Relaxed structures: amorphous Hf85Lu15 oxynitride with 30% N

A learned potential made each cell by melting and quenching, and DFT then relaxed it at 0 K.

A cell of the glass, with its volume free (Hf31Lu6N18O44), relaxed in r2SCAN+rVV10:
99
Lattice="10.9125 0 0 0 10.9125 0 0 0 10.9125" pbc="T T T"
O 4.907 0.708 0.015
Hf 2.844 1.109 0.099
Hf 2.878 4.571 0.237
N 5.052 4.754 0.188
O 6.998 9.908 0.242
N 1.181 3.338 0.252
Hf 5.022 9.596 0.547
Hf 2.238 8.3 0.587
Hf 10.809 1.714 0.695
O 3.671 2.641 1.244
Hf 5.674 2.698 1.19
Hf 5.129 6.479 1.347
O 9.232 8.705 1.343
Lu 8.351 5.106 1.524
Hf 8.303 10.645 1.548
O 1.474 0.794 1.609
O 10.348 5.96 1.612
O 9.864 3.261 1.835
N 3.857 8.165 1.801
N 7.017 6.888 1.879
O 0.981 8.999 1.993
O 2.348 5.325 2.054
N 7.176 1.407 2.203
O 9.981 0.648 2.353
O 6.771 3.975 2.414
O 5.031 10.396 2.47
Hf 0.539 4.555 2.56
Hf 10.431 7.715 2.693
O 4.617 5.369 3.043
Hf 0.725 10.689 3.345
N 7.741 9.818 3.443
Lu 9.027 2.299 3.698
Hf 7.187 7.802 3.706
Hf 3.949 9.104 3.718
Hf 6.254 0.568 3.778
O 0.829 6.446 3.83
O 8.965 6.77 3.796
O 2.584 10.665 4.08
O 1.786 3.958 4.237
O 10.149 4.215 4.24
Hf 2.935 5.671 4.183
Hf 5.772 4.188 4.274
N 10.719 9.043 4.401
O 5.059 2.219 4.453
O 5.355 7.914 4.466
O 2.789 7.726 4.687
O 6.845 5.973 4.817
N 10.577 0.912 4.892
O 7.601 3.567 5.028
Hf 8.954 10.104 5.113
O 5.026 10.411 5.133
O 7.76 0.912 5.232
Hf 8.712 5.411 5.362
N 4.484 5.18 5.599
Hf 0.991 7.72 5.594
Lu 3.419 0.915 5.762
Hf 0.619 4.027 6.036
N 7.651 8.728 6.042
O 10.239 6.716 6.198
O 1.837 5.622 6.328
O 9.486 3.98 6.626
Hf 5.776 6.67 6.556
O 1.964 10.368 6.739
Hf 0.361 0.677 6.751
N 1.738 2.406 6.833
Hf 6.008 9.917 6.869
Lu 7.845 2.425 6.984
O 9.944 9.902 7.157
Lu 3.872 4.117 7.327
N 7.845 6.143 7.317
N 4.864 8.361 7.442
Hf 9.009 7.901 7.451
O 1.725 7.952 7.585
N 4.352 0.145 7.658
O 5.68 2.991 7.746
O 9.771 1.48 7.858
N 7.076 0.465 8.119
O 5.199 5.584 8.182
Hf 3.206 9.381 8.151
N 0.293 4.432 8.268
Hf 9.284 5.032 8.504
Hf 1.312 6.245 8.661
O 8.067 3.531 8.815
O 10.239 6.867 8.927
Hf 8.85 10.877 8.878
Hf 5.365 1.365 8.961
Hf 1.401 2.903 8.982
O 2.678 4.602 9.026
O 8.399 8.907 9.063
O 3.388 2.211 9.362
Hf 6.357 4.548 9.46
O 0.967 1.068 9.86
O 6.392 2.656 10.307
O 7.984 5.588 10.337
N 3.111 9.769 10.318
N 2.104 6.582 10.517
O 9.251 0.655 10.731
O 5.589 7.779 10.675
Lu 7.772 7.855 10.831

A cell of the glass, with its volume free (Hf33Lu6N20O45), relaxed in r2SCAN+rVV10:
104
Lattice="10.9368 0 0 0 10.9368 0 0 0 10.9368" pbc="T T T"
N 9.48 4.863 0.215
Lu 2.923 5.828 0.186
O 4.884 4.826 0.276
N 6.237 2.217 0.441
N 2.702 10.112 0.425
O 10.766 10.23 0.391
O 9.088 2.281 0.536
O 1.195 4.477 0.549
O 8.214 0.019 0.563
Hf 1.075 8.665 0.812
O 5.277 9.601 0.786
N 3.468 2.33 0.866
N 0.747 1.87 1.06
O 6.97 5.857 1.396
O 8.132 8.537 1.353
Hf 10.062 0.714 1.568
Hf 10.72 5.879 1.556
O 1.653 6.823 1.736
Lu 8.14 3.983 1.769
O 4.225 7.209 1.829
Hf 6.905 10.002 1.823
Hf 5.008 1.91 2.217
Hf 1.956 3.183 2.25
O 3.198 4.86 2.211
Hf 5.246 5.405 2.202
Hf 3.799 9.325 2.312
O 10.493 7.939 2.377
O 9.116 5.73 2.722
O 1.801 9.267 2.688
O 0.358 4.354 2.914
O 6.742 0.875 3.124
O 6.08 3.523 3.063
Hf 8.545 7.61 3.139
N 4.2 0.161 3.264
O 10.163 10.721 3.274
O 8.892 2.791 3.526
Hf 2.796 6.562 3.509
O 3.553 2.685 3.611
N 6.602 9.033 3.629
O 1.171 2.054 3.964
Hf 0.297 9.21 4.072
N 4.771 5.746 4.177
N 3.862 8.324 4.242
Hf 10.585 3.451 4.581
O 7.499 6.575 4.578
Hf 2.734 0.908 4.731
Hf 5.758 10.656 4.657
Hf 7.304 2.393 4.769
O 2.398 5.01 4.775
Hf 5.686 7.406 4.836
O 9.542 8.396 4.812
O 1.417 7.461 4.886
Hf 4.358 3.937 5.037
O 10.251 5.397 5.195
O 5.142 1.755 5.439
N 1.606 10.192 5.47
O 7.432 0.516 5.75
O 6.335 3.93 5.797
Hf 3.005 8.622 6.087
O 4.317 10.35 6.08
O 8.71 3.101 6.157
Hf 1.06 5.732 6.161
Lu 8.835 6.759 6.226
N 0.752 3.589 6.465
N 10.281 0.872 6.585
O 2.67 1.467 6.697
N 5.029 7.465 6.743
O 7.748 8.694 6.788
O 3.693 4.166 6.902
Hf 8.829 10.441 6.974
Hf 1.034 0.114 7.413
N 2.365 6.938 7.393
O 10.669 6.809 7.491
Hf 10.208 2.657 7.574
Hf 7.193 3.871 7.642
Hf 4.692 0.863 7.652
N 7.942 5.659 7.967
Hf 4.114 6.005 7.967
O 10.594 9.531 8.022
Hf 2.197 3.179 8.062
Hf 6.276 8.413 8.165
O 2.387 9.597 8.265
O 6.183 2.014 8.541
Hf 0.974 8.013 8.617
N 5.251 10.098 8.667
O 5.64 4.543 8.809
O 8.253 10.813 8.829
O 8.639 2.908 8.945
O 0.158 4.259 8.86
N 0.759 1.706 8.983
N 3.508 1.733 9.101
O 3.002 4.594 9.306
Lu 9.68 5.909 9.265
N 4.887 7.271 9.483
O 7.655 7.826 9.579
Hf 3.951 9.153 9.97
Hf 7.655 1.486 10.095
Hf 4.778 3.048 10.145
Lu 6.564 6.04 10.199
O 2.332 7.789 10.238
Lu 9.077 9.197 10.314
N 10.717 7.574 10.358
Hf 10.741 3.271 10.612
Hf 2.213 1.065 10.716

A cell of the glass, with its volume free (Hf31Lu6N18O44), relaxed in r2SCAN+rVV10:
99
Lattice="10.8249 0 0 0 10.8249 0 0 0 10.8249" pbc="T T T"
N 6.05 1.085 0.146
N 8.343 4.367 0.071
Hf 4.811 7.285 0.69
Hf 4.244 2.427 0.846
O 0.694 6.336 0.831
Lu 7.828 10.771 0.818
O 3.36 5.872 0.881
Hf 10.231 8.207 0.889
O 2.835 8.363 0.924
Lu 10.688 1.395 1.008
O 5.783 3.655 1.057
Hf 8.085 5.814 1.504
Hf 3.857 10.163 1.5
O 10.075 10.143 1.592
O 6.177 6.29 1.897
O 5.132 8.725 2.087
Hf 2.122 6.804 2.313
O 8.739 1.184 2.432
O 10.803 3.024 2.406
O 4.809 0.876 2.537
N 3.189 2.892 2.496
N 8.736 7.759 2.488
O 0.563 8.184 2.754
O 7.215 10.012 2.819
O 2.424 10.507 2.884
Hf 8.91 3.009 3.312
Hf 1.588 3.821 3.336
Lu 5.165 4.231 3.276
N 8.66 5.075 3.34
O 0.738 5.686 3.406
Lu 6.591 7.898 3.388
O 6.815 2.713 3.487
Hf 9.24 9.869 3.496
O 3.153 5.352 3.567
O 3.009 7.952 3.777
Hf 9.941 6.649 3.923
Hf 6.471 0.786 3.996
Hf 3.26 1.251 4.025
O 10.806 0.044 4.256
O 5.351 6.172 4.484
Hf 1.46 9.298 4.467
N 1.727 2.58 4.855
O 10.063 8.531 4.927
O 4.791 10.8 4.894
O 8.026 10.516 5.086
N 9.635 2.716 5.16
O 4.385 2.777 5.159
Hf 3.415 6.605 5.297
O 7.417 7.512 5.32
N 2.174 0.084 5.6
Hf 0.297 1.347 5.845
O 6.646 1.551 5.899
O 6.99 4.196 6.014
N 9.986 6.047 5.995
O 2.005 7.946 6.01
O 2.099 5.22 6.069
Hf 8.974 4.285 6.191
Hf 6.225 6.045 6.331
Hf 2.768 3.346 6.476
Hf 8.915 7.797 6.63
Hf 3.834 10.618 6.732
O 4.835 7.443 6.894
Hf 7.72 0.285 7.044
Hf 5.718 2.845 7.107
N 4.493 4.695 7.07
Lu 0.928 6.534 7.293
N 9.74 0.669 7.497
N 1.134 2.493 7.57
O 10.593 8.303 7.726
O 5.713 10.16 7.658
N 3.97 1.629 7.784
N 7.699 6.487 7.82
O 8.139 9.276 7.859
O 8.986 3.733 8.118
O 2.87 9.871 8.328
O 6.874 1.582 8.455
Lu 6.2 8.205 8.529
Hf 10.219 2.274 8.847
Hf 10.133 9.856 8.899
O 6.063 3.866 8.965
O 0.085 5.489 9.031
Hf 4.422 5.051 9.082
O 2.629 6.525 9.063
Hf 2.23 1.849 9.321
Hf 8.886 5.522 9.314
Hf 5.008 0.246 9.46
O 0.488 0.573 9.7
Hf 2.601 8.497 9.684
O 5.618 6.503 9.852
N 3.262 3.617 9.996
O 0.683 8.782 10.149
N 4.81 9.072 10.197
Hf 7.103 2.821 10.341
N 0.69 3.021 10.381
Hf 1.477 4.927 10.404
O 8.871 9.405 10.36
O 8.898 1.603 10.477
N 3.32 0.699 10.748
O 8.956 6.903 10.759

A cell of the glass, with its volume free (Hf32Lu5N19O43), relaxed in r2SCAN+rVV10:
99
Lattice="10.8571 0 0 0 10.8571 0 0 0 10.8571" pbc="T T T"
Hf 7.963 4.331 0.105
Hf 10.596 9.873 0.083
Hf 2.415 4.237 0.25
O 1.848 9.665 0.379
O 4.34 10.759 0.567
N 1.848 6.214 0.781
Hf 10.609 5.862 0.906
Lu 5.141 6.07 0.982
Hf 7.716 10.081 0.988
N 7.553 8.035 1.096
N 0.769 3.979 1.447
Hf 10.346 2.372 1.542
O 6.43 4.401 1.547
N 9.559 10.191 1.696
N 3.615 4.596 1.889
O 5.725 1.909 2.04
N 8.982 4.307 2.017
O 8.615 1.594 2.5
Hf 4.801 0.076 2.639
O 5.328 7.384 2.647
N 10.629 6.608 2.802
O 3.295 1.456 2.95
Hf 7.373 3.082 2.912
N 6.743 10.138 2.917
O 0.377 1.35 3.007
Hf 1.73 5.16 3.001
Hf 7.256 8.053 3.227
Hf 4.149 3.233 3.266
O 3.506 9.557 3.431
Hf 9.704 0.041 3.619
O 0.604 9.679 3.625
Hf 9.403 5.227 3.888
Lu 2 0.261 4.149
O 0.228 4.243 4.157
Hf 4.214 7.838 4.24
Hf 0.327 7.851 4.214
O 5.844 3.39 4.309
O 7.624 6.296 4.32
O 2.196 6.869 4.255
N 8.941 8.934 4.414
N 2.723 4.043 4.451
O 4.868 5.799 4.693
O 5.039 0.473 4.85
N 8.286 3.729 4.807
O 8.395 0.916 5.085
N 5.947 8.532 5.139
Hf 6.859 10.455 5.177
O 0.289 1.019 5.492
Hf 6.556 4.936 5.458
O 10.209 6.531 5.587
Lu 1.051 3.08 5.655
Hf 3.256 5.456 5.898
O 2.492 10.406 6.24
O 3.069 2.177 6.346
N 3.704 7.495 6.411
Hf 9.247 8.168 6.367
Hf 8.449 2.51 6.46
O 0.245 8.957 6.487
Hf 4.27 0.66 6.833
O 7.666 9.346 6.944
O 6.417 0.671 7.038
O 1.734 4.629 7.017
O 6.996 3.693 7.137
O 4.401 4.37 7.118
Hf 5.621 8.086 7.111
O 6.348 6.224 7.189
Hf 0.36 0.144 7.27
O 10.026 3.574 7.32
Hf 2.41 8.716 7.41
N 9.394 0.997 7.952
Lu 10.804 5.635 8.142
O 9.177 7.172 8.095
Hf 2.892 3.188 8.224
N 4.187 9.615 8.188
N 1.405 1.607 8.281
Hf 7.784 10.671 8.529
O 4.316 1.695 8.602
Hf 5.836 4.684 8.589
O 1.631 7.135 8.559
O 1.263 9.866 8.827
O 6.532 8.44 9.045
Hf 10.527 2.459 9.169
O 1.108 4.023 9.393
O 4.049 4.494 9.651
O 6.637 3.251 9.761
N 8.835 9.596 9.906
Hf 8.275 7.477 9.961
Hf 5.024 9.373 10.016
Hf 2.142 0.565 10.111
N 9.367 5.556 10.128
O 6.655 5.909 10.065
O 6.552 0.156 10.183
Hf 1.972 7.774 10.473
O 9.125 2.688 10.624
O 4.081 7.745 10.625
Lu 5.218 1.943 10.685
O 3.023 2.299 10.685
N 0.352 1.14 10.787
O 10.706 7.797 10.812

A cell of the glass, with its volume free (Hf31Lu6N18O44), relaxed in r2SCAN+rVV10:
99
Lattice="10.814 0 0 0 10.814 0 0 0 10.814" pbc="T T T"
O 8.519 2.373 0.065
Hf 6.517 9.791 0.077
N 8.509 10.399 0.093
N 4.283 10.212 0.166
Hf 10.515 9.784 0.251
O 4.058 4.896 0.411
Hf 5.191 6.662 0.352
Hf 9.845 3.894 0.566
O 5.587 2.518 0.725
O 1.555 10.591 0.742
O 0.89 8.168 0.875
O 2.862 2.07 1.045
N 0.428 5.41 0.99
Lu 2.248 4.134 1.223
O 6.413 8.138 1.406
Hf 2.767 9.086 1.365
Hf 4.602 0.996 1.489
O 8.399 4.968 1.567
Hf 8.371 1.131 1.712
O 9.479 7.837 1.908
N 6.54 0.034 2.092
O 10.043 10.793 2.106
O 5.676 6.014 2.334
Hf 7.805 6.747 2.336
N 10.007 2.729 2.358
Lu 5.385 3.831 2.442
Hf 0.571 6.81 2.415
O 7.249 2.606 2.604
O 2.575 7.339 2.652
N 3.8 9.972 2.899
O 3.351 4.507 3.121
N 4.631 1.911 3.369
Hf 5.787 9.312 3.383
Hf 8.549 3.862 3.541
Lu 9.512 9.293 3.577
Hf 10.773 1.257 3.677
O 0.971 5.174 3.819
O 7.642 8.403 3.821
O 0.882 10.147 3.801
O 1.834 2.029 3.945
Hf 3.831 6.426 4.019
N 8.498 5.892 4.073
N 8.655 0.889 4.216
Hf 6.481 1.48 4.245
Hf 3.368 0.602 4.315
O 10.779 7.602 4.308
O 6.459 3.7 4.564
N 5.349 7.591 4.734
Hf 2.4 3.742 4.866
N 5.517 10.502 5.055
N 9.573 3.636 5.314
Hf 1.371 8.849 5.269
Hf 10.464 5.524 5.351
O 3.968 4.954 5.531
Hf 7.346 6.98 5.522
N 2.731 7.341 5.541
O 0.055 0.993 5.833
O 3.626 2.235 5.972
N 2.763 10.231 5.998
Hf 9.05 1.875 6.152
Hf 4.286 8.739 6.173
O 6.914 1.857 6.287
N 1.261 4.566 6.454
O 9.374 6.83 6.54
Hf 5.799 3.922 6.582
O 7.319 8.569 6.805
O 0.147 9.076 6.774
N 6.811 5.592 6.86
Lu 6.743 10.615 7.104
Hf 2.915 5.816 7.285
Hf 3.355 0.946 7.488
N 8.962 10.664 7.616
Hf 0.276 0.132 7.708
Hf 9.177 8.462 7.766
O 4.731 10.142 7.756
O 3.855 7.578 7.854
O 1.542 1.832 8.012
O 9.79 2.301 8.025
O 4.235 4.473 7.956
O 6.779 3.456 8.378
Hf 0.48 3.742 8.372
Hf 7.792 5.34 8.699
O 1.553 5.651 8.806
O 2.26 10.374 8.794
O 6.675 0.356 9.238
O 3.806 1.834 9.244
O 8.607 7.166 9.193
N 9.714 4.699 9.336
O 10.596 8.775 9.293
Hf 3.894 9.037 9.316
Hf 8.575 1.021 9.387
O 10.738 0.589 9.767
Lu 5.105 3.548 9.765
O 5.763 8.266 9.759
Lu 0.03 6.63 9.954
Hf 1.995 1.274 10.206
O 6.418 5.486 10.151
O 0.972 3.106 10.326
O 3.413 7.653 10.8
